Relaxed surfaces of Ti2AlSi5Ru8 (P4/mmm)

Miller indices refer to the conventional cell with roughly a = 5.9 Å, c = 5.9 Å. A slab's termination, or an adsorbate's site, needn't be the most stable one. Unless it was free, the lattice is the bulk crystal's, which may come from another functional.

A (110) slab with O added as an adsorbate (Al6ORu48Si30Ti12), relaxed in r2SCAN with the first 48 atoms held:
97
Lattice="5.9169 8.3358 0 -5.9169 8.3358 0 0 0 25.1412" pbc="T T F"
Si 0 2.023 6.143
Si 0 6.313 6.143
Ru -4.412 8.336 6.12
Ru -1.504 8.336 6.12
Ru 1.504 8.336 6.12
Ru 4.412 8.336 6.12
Si 0 10.359 6.143
Si 0 14.649 6.143
Ru -1.415 4.168 6.164
Ru 1.415 4.168 6.164
Si -2.958 6.215 6.206
Si 2.958 6.215 6.206
Si -2.958 10.457 6.206
Si 2.958 10.457 6.206
Ru -1.415 12.504 6.164
Ru 1.415 12.504 6.164
Ti 0 0 8.135
Ti -2.958 4.168 8.148
Ti 2.958 4.168 8.148
Ti 0 8.336 8.135
Ru -1.458 2.104 8.237
Ru 1.458 2.104 8.237
Si 0 4.168 8.187
Ru -1.458 6.231 8.237
Ru 1.458 6.231 8.237
Al -2.958 8.336 8.192
Al 2.958 8.336 8.192
Ru -1.458 10.44 8.237
Ru 1.458 10.44 8.237
Si 0 12.504 8.187
Ru -1.458 14.567 8.237
Ru 1.458 14.567 8.237
Si 0 2.084 10.289
Ru -1.458 4.168 10.268
Ru 1.458 4.168 10.268
Si -2.958 6.252 10.289
Si 0 6.252 10.289
Si 2.958 6.252 10.289
Ru -4.458 8.336 10.311
Ru -1.458 8.336 10.311
Ru 1.458 8.336 10.311
Ru 4.458 8.336 10.311
Si -2.958 10.42 10.289
Si 0 10.42 10.289
Si 2.958 10.42 10.289
Ru -1.458 12.504 10.268
Ru 1.458 12.504 10.268
Si 0 14.588 10.289
Si 0 0.001 12.399
Ru -1.458 2.056 12.367
Ru 1.458 2.056 12.367
Ti 0 4.163 12.361
Ru -1.459 6.272 12.368
Ru 1.459 6.272 12.368
Ti -2.961 8.333 12.369
Si 0 8.337 12.384
Ti 2.961 8.333 12.369
Ru -1.462 10.396 12.357
Ru 1.462 10.396 12.357
Al -2.957 12.502 12.369
Ti 0 12.499 12.364
Al 2.957 12.502 12.369
Ru -1.456 14.613 12.372
Ru 1.456 14.613 12.372
Si 0 2.081 14.422
Si -2.964 6.232 14.448
Si 2.964 6.232 14.448
Si 0 6.267 14.432
Ru -1.461 8.346 14.426
Ru 1.461 8.346 14.426
Si 0 10.409 14.422
Ru -1.469 12.496 14.445
Ru 1.469 12.496 14.445
Ru -1.475 4.155 14.453
Ru 1.475 4.155 14.453
Ru -4.462 8.337 14.453
Ru 4.462 8.337 14.453
Si -2.967 10.427 14.468
Si 2.967 10.427 14.468
Si 0 14.585 14.455
Ru -1.478 6.243 16.395
Ru 1.478 6.243 16.395
Ru -1.445 10.455 16.402
Ru 1.445 10.455 16.402
Ru -1.474 14.518 16.419
Ru 1.474 14.518 16.419
Ru -1.37 2.166 16.451
Ru 1.37 2.166 16.451
Si 0 4.309 16.545
Ti -2.918 4.112 16.611
Ti 2.918 4.112 16.611
Ti 0 8.328 16.581
Si 0 12.501 16.584
Al -2.955 8.358 16.664
Al 2.955 8.358 16.664
Ti 0 16.544 16.68
O 0 1.301 17.809
